Relaxed structures: amorphous Fe54B32Co14

A learned potential made each cell by melting and quenching, and DFT then relaxed it at 0 K.

A cell of the glass, with its volume free (32 B, 14 Co and 54 Fe atoms), relaxed in r2SCAN:
100
Lattice="9.8607 0 0 0 9.8607 0 0 0 9.8607" pbc="T T T"
B 4.969 6.748 0.105
B 9.444 5.897 0.23
Fe 9.224 7.936 0.224
Fe 1.694 8.526 0.158
Fe 0.119 2.284 0.31
Fe 5.809 4.736 0.284
Fe 3.373 5.217 0.315
Fe 6.54 2.232 0.607
B 2.896 1.097 0.786
Fe 7.874 0.306 0.983
Co 5.812 8.303 1.143
Fe 4.191 3.135 1.279
B 0.045 4.547 1.291
B 7.57 7.653 1.441
Fe 0.556 0.182 1.469
B 6.303 6.344 1.502
Co 3.501 7.241 1.489
Fe 4.862 0.667 1.741
Fe 1.802 3.503 1.655
Fe 1.127 6.716 1.695
Fe 8.381 5.791 1.965
Fe 6.726 3.948 2.332
B 2.832 5.303 2.287
Co 2.646 9.21 2.363
Co 8.932 8.473 2.522
B 7.247 1.825 2.555
B 0.767 1.93 2.59
Fe 9.005 3.173 2.576
Co 4.854 5.621 2.64
Fe 2.847 1.64 2.846
Fe 0.885 5.014 3.287
Co 6.766 7.295 3.276
Co 5.251 2.279 3.355
Fe 4.646 8.459 3.423
Fe 6.746 9.808 3.397
B 1.251 0.498 3.553
Fe 9.027 0.882 3.581
Fe 2.786 6.647 3.895
Fe 3.382 4.024 3.95
B 5.445 4.239 3.962
Co 9.132 6.603 4.007
Fe 0.908 8.28 3.984
Fe 7.284 4.983 4.441
B 8.274 8.723 4.43
Fe 1.368 2.449 4.622
Fe 7.282 2.556 4.58
B 3.654 2.096 4.692
Fe 2.877 0.12 4.866
Co 9.489 4.096 4.992
Fe 5.112 6.296 4.975
B 1.747 4.565 5.072
B 7.461 6.951 5.071
Fe 5.259 0.8 5.32
B 9.212 2.103 5.372
B 4.34 8.554 5.468
Fe 0.452 0.134 5.58
Fe 6.346 8.534 5.678
Fe 5.106 3.462 5.836
Co 0.819 6.225 5.775
B 8.633 5.776 5.879
Fe 7.919 0.539 5.962
Fe 2.518 7.869 6.11
Fe 8.913 7.952 6.224
Fe 3.254 5.418 6.253
B 6.65 2.128 6.605
Fe 2.971 2.116 6.706
Fe 7.999 3.873 6.832
B 4.584 7.359 6.81
B 1.989 0.032 6.896
Fe 1.241 4.08 6.99
Fe 6.896 6.477 6.971
B 4.983 1.698 7.156
Fe 0.413 1.855 7.244
Co 3.981 9.609 7.263
B 7.437 8.817 7.419
B 1.587 6.052 7.692
Fe 0.855 8.1 7.741
Fe 9.242 5.806 7.91
Fe 6.403 0.527 7.986
Co 4.922 5.512 7.979
B 2.864 4.762 8.197
B 8.488 7.747 8.208
Fe 5.994 3.168 8.28
B 9.635 3.516 8.314
B 6.956 4.94 8.318
Co 5.611 8.047 8.435
Fe 8.151 2.039 8.481
Fe 3.184 7.114 8.544
Fe 9.301 9.834 8.466
Co 1.943 0.594 8.805
B 4.2 3.746 8.956
Fe 4.365 1.548 9.103
Fe 2.362 2.852 9.152
B 0.978 6.709 9.279
B 7.357 8.827 9.262
Fe 1.023 4.694 9.382
Fe 7.242 6.571 9.513
Fe 8.238 4.118 9.766
Fe 3.915 9.142 9.827
B 5.907 0.077 9.857

A cell of the glass, with its volume free (32 B, 14 Co and 54 Fe atoms), relaxed in r2SCAN:
100
Lattice="9.8607 0 0 0 9.8607 0 0 0 9.8607" pbc="T T T"
B 1.782 2.238 0.023
Fe 2.632 0.444 0.057
Fe 5.052 2.644 0.115
Fe 8.859 5.202 0.34
Fe 6.773 6.477 0.447
B 4.056 8.731 0.381
B 8.481 9.663 0.356
B 3.623 7.021 0.484
B 8.638 3.066 0.584
Co 4.636 5.208 0.561
Fe 7.086 1.295 0.749
Fe 1.252 6.613 0.79
Fe 0.731 3.6 0.974
Fe 8.736 7.651 1.287
Co 6.442 8.824 1.292
Co 6.859 3.692 1.409
Fe 0.552 9.466 1.407
B 1.169 1.589 1.481
Fe 3.161 2.418 1.727
Fe 4.48 0.308 1.886
B 3.429 6.178 1.967
Fe 2.761 8.262 2.029
Fe 8.981 1.733 2.147
B 8.179 9.611 2.081
B 5.597 2.201 2.162
B 8.771 3.836 2.247
Fe 2.381 4.543 2.333
Fe 5.201 7.186 2.45
Fe 7.493 5.623 2.603
Fe 4.743 4.164 2.731
Fe 0.135 5.436 2.671
B 1.953 6.431 2.94
Fe 1.95 0.628 3.186
Fe 0.43 7.823 3.161
Co 6.769 0.757 3.269
Fe 0.719 2.859 3.437
Fe 7.416 8.042 3.446
B 5.51 9.065 3.403
Fe 9.215 0.028 3.848
B 2.982 3.133 3.759
Fe 4.488 1.719 3.866
Fe 6.707 3.236 3.856
B 8.837 6.57 3.906
Fe 3.676 6.177 4.159
Co 5.975 5.571 4.283
B 2.148 7.546 4.256
Fe 3.585 9.134 4.408
Co 8.791 4.499 4.516
Fe 1.87 4.662 4.74
B 5.548 0.164 4.911
B 0.615 1.223 4.88
B 8.989 8.068 4.863
Fe 8.365 1.823 5.061
Fe 5.489 7.836 5.154
Fe 1.144 8.979 5.231
Co 4.337 3.785 5.284
Fe 2.449 1.956 5.481
Fe 0.381 6.493 5.515
Fe 7.645 6.424 5.652
Fe 7.499 9.398 5.679
B 4.185 0.857 5.798
B 6.199 4.251 5.803
Co 6.066 1.937 5.974
Fe 0.257 3.038 6.023
B 3.316 5.109 6.296
Fe 2.588 7.054 6.264
Co 7.803 3.584 6.634
Fe 5.15 6.032 6.604
B 9.274 5.036 6.68
Fe 0.174 0.495 6.848
Fe 2.678 9.615 6.936
B 6.603 7.72 7.024
Fe 8.82 7.977 7.048
Fe 5.463 9.525 7.016
B 3.258 3.484 7.121
Fe 1.578 4.594 7.166
B 4.086 7.96 7.194
B 1.068 8.205 7.193
Fe 4.03 1.657 7.737
Fe 5.319 3.806 7.731
Fe 7.89 0.833 7.811
Fe 1.668 2.048 7.869
Fe 7.536 5.714 7.995
B 6.033 1.766 8.116
Fe 0.411 6.362 8.125
Co 9.558 3.764 8.37
Fe 3.282 5.839 8.4
B 3.934 9.312 8.47
B 5.504 5.659 8.627
Co 7.34 8.559 8.847
Co 7.411 3.01 8.905
Fe 5.121 7.574 8.886
Fe 2.379 8.011 8.881
Fe 0.08 8.85 8.995
Co 2.952 3.634 9.248
B 8.698 7.064 9.174
B 1.275 4.903 9.27
Co 5.431 0.265 9.373
Fe 9.697 1.474 9.503
B 6.361 4.51 9.525

A cell of the glass, with its volume free (32 B, 14 Co and 54 Fe atoms), relaxed in r2SCAN:
100
Lattice="9.8434 0 0 0 9.8434 0 0 0 9.8434" pbc="T T T"
Co 3.274 3.248 0.142
Fe 3.425 6.159 0.413
Co 9.151 6.337 0.509
Fe 0.001 0.721 0.601
Fe 4.864 1.221 0.59
Fe 8.018 3.659 0.738
Fe 3.829 8.834 0.697
Fe 1.073 4.461 0.801
Fe 1.197 8.292 0.752
B 5.298 7.243 0.949
Fe 2.341 0.986 1.165
Fe 7.256 1.092 1.156
Fe 8.366 8.552 1.364
B 4.982 5.506 1.579
Fe 5.706 3.393 1.722
Fe 6.979 5.987 1.715
B 2.124 2.966 1.805
B 3.819 2.297 2.134
Fe 0.091 2.495 2.084
Fe 1.686 6.386 2.205
Co 5.884 9.052 2.163
B 2.566 8.489 2.301
B 8.87 0.691 2.399
B 5.504 1.372 2.544
Fe 3.368 4.474 2.474
Fe 9.26 4.929 2.506
Fe 4.181 7.236 2.765
Fe 0.894 9.59 2.836
B 1.296 3.987 2.997
B 7.188 4.255 2.965
B 7.405 7.604 2.955
Co 3.704 0.22 3.133
Fe 7.507 2.24 3.29
Fe 9.512 7.487 3.295
Fe 2.237 2.108 3.657
Fe 5.326 5.216 3.721
Fe 7.956 9.382 3.786
B 3.009 5.969 3.901
Fe 4.841 2.821 4.014
Fe 7.799 5.89 4.094
Fe 9.712 1.301 4.191
Fe 2.148 7.975 4.348
Fe 5.896 0.664 4.433
Fe 0.99 5.594 4.386
Co 5.991 7.774 4.368
Co 9.622 3.553 4.559
B 2.061 0.274 4.742
Fe 2.822 4.104 4.928
Co 7.142 3.901 5.156
B 0.237 7.188 5.37
Co 4.165 9.033 5.37
B 6.194 6.017 5.534
Fe 4.137 6.488 5.46
Fe 0.125 9.189 5.489
B 6.953 9.244 5.615
Fe 3.824 1.516 5.743
Fe 8.079 7.568 5.727
Fe 8.034 1.548 5.88
B 5.924 2.355 5.852
Fe 1.227 1.876 5.972
Co 9.09 5.503 6.125
Fe 5.025 4.192 6.305
B 8.821 3.501 6.513
Fe 1.959 6.581 6.463
Co 1.023 4.178 6.681
B 3.15 4.884 6.807
Fe 2.074 9.49 6.837
Fe 6.014 0.629 6.939
B 3.625 7.899 6.892
Fe 5.866 7.923 7.007
B 9.727 0.725 7.069
Co 6.964 5.546 7.311
Fe 8.081 9.306 7.386
Fe 2.788 2.889 7.456
Fe 7.023 3.229 7.63
B 7.824 7.262 7.695
Fe 4.519 6.149 7.854
Fe 0.088 6.898 7.962
Fe 4.145 9.615 8.082
Fe 4.95 2.279 8.226
B 4.031 4.254 8.309
Fe 1.168 1.544 8.537
Fe 9.247 4.383 8.473
Co 2.158 5.192 8.526
Fe 0.277 9.176 8.528
Fe 8.4 1.678 8.63
Fe 2.527 7.712 8.619
B 1.269 3.505 8.78
B 3.205 1.368 9.055
B 4.798 7.749 9.101
B 8.433 7.991 9.147
Co 6.244 9.429 9.245
B 2.233 9.69 9.184
B 7.633 5.252 9.35
Co 6.684 6.983 9.314
Fe 5.664 4.591 9.48
B 8.255 9.677 9.489
B 6.468 2.526 9.633
B 9.842 2.767 9.788
B 1.287 6.397 9.841

A cell of the glass, with its volume free (32 B, 14 Co and 54 Fe atoms), relaxed in r2SCAN:
100
Lattice="9.8432 0 0 0 9.8432 0 0 0 9.8432" pbc="T T T"
Co 3.39 9.419 0.003
Fe 7.115 9.287 0.286
Fe 1.316 8.243 0.611
Fe 1.747 3.253 0.723
Co 7.235 4.191 0.749
Fe 3.948 1.84 0.821
Fe 3.643 4.72 0.839
Fe 7.466 6.635 0.87
B 9.627 6.781 0.863
Fe 6.558 1.877 0.952
B 5.351 3.676 1.035
Co 5.061 7.707 0.98
B 8.632 0.838 1.141
B 3.168 7.32 1.245
Fe 1.115 0.915 1.32
B 9.783 3.804 1.292
Fe 1.527 5.723 1.537
B 5.619 5.402 1.633
Co 9.042 8.741 1.607
B 5.373 9.797 1.56
B 6.664 8.379 1.984
Fe 8.946 5.279 2.305
Co 3.108 9.486 2.326
Fe 8.544 2.566 2.354
B 6.009 6.831 2.592
B 2.231 7.52 2.629
Fe 7.342 0.357 2.747
B 2.704 4.418 2.682
B 1.057 9.044 2.713
B 9.507 0.592 2.848
Fe 2.729 2.256 2.835
Fe 4.794 3.721 2.927
Fe 0.286 7.161 3.032
Fe 4.011 6.146 3.089
Fe 4.969 1.262 3.21
Fe 0.778 3.697 3.193
Fe 6.842 5.005 3.379
Co 7.748 7.567 3.418
Fe 5.156 8.7 3.456
B 8.668 3.86 3.981
Fe 1.471 0.654 4.107
Fe 6.775 2.475 4.264
B 3.634 0.045 4.388
Fe 1.822 5.912 4.396
Fe 9.364 8.962 4.372
Co 2.371 8.242 4.512
Fe 3.023 3.931 4.625
Fe 9.138 1.772 4.73
Fe 8.859 5.943 4.716
Fe 6.006 6.931 4.752
B 3.304 1.733 4.888
B 1.638 2.473 4.853
B 4.747 2.809 4.876
Co 7.041 9.509 4.881
B 3.99 6.585 5.164
Co 5.26 4.683 5.367
Fe 5.17 1.014 5.742
Fe 0.521 3.91 5.652
Co 7.828 3.949 5.726
B 0.93 9.383 5.873
B 7.027 5.657 6.001
Fe 4.669 8.582 5.971
B 7.359 1.315 6.121
Fe 0.393 7.401 6.234
Fe 2.796 0.209 6.329
B 3.489 5.211 6.277
Fe 7.592 7.514 6.596
Fe 0.849 1.502 6.684
B 1.682 5.289 6.744
Co 2.742 7.072 6.714
Fe 3.26 2.918 6.777
Fe 6.083 2.898 6.83
B 6.61 9.545 6.798
Fe 8.872 9.706 6.775
Fe 9.274 5.414 7.149
Fe 5.202 6.529 7.105
Fe 8.724 2.615 7.394
B 4.962 4.563 7.41
B 3.434 8.793 7.801
Co 1.359 8.844 7.965
Fe 4.26 1.128 8.098
Fe 1.116 3.669 8.136
Fe 7.194 5.126 8.098
B 7.525 8.918 8.19
Fe 6.849 1.119 8.304
Fe 3.177 4.962 8.315
Fe 5.437 8.697 8.332
Fe 1.183 6.341 8.668
B 6.834 7.278 8.741
Fe 8.974 7.562 8.79
Fe 1.857 1.269 8.86
B 7.321 3.061 8.882
Fe 5.221 3.285 8.945
B 3.129 2.968 8.995
Co 9.363 0.148 9.129
Co 3.37 7.198 9.098
Fe 5.384 5.778 9.408
Fe 9.263 4.993 9.573
B 5.364 0.435 9.725
Fe 9.16 2.443 9.745
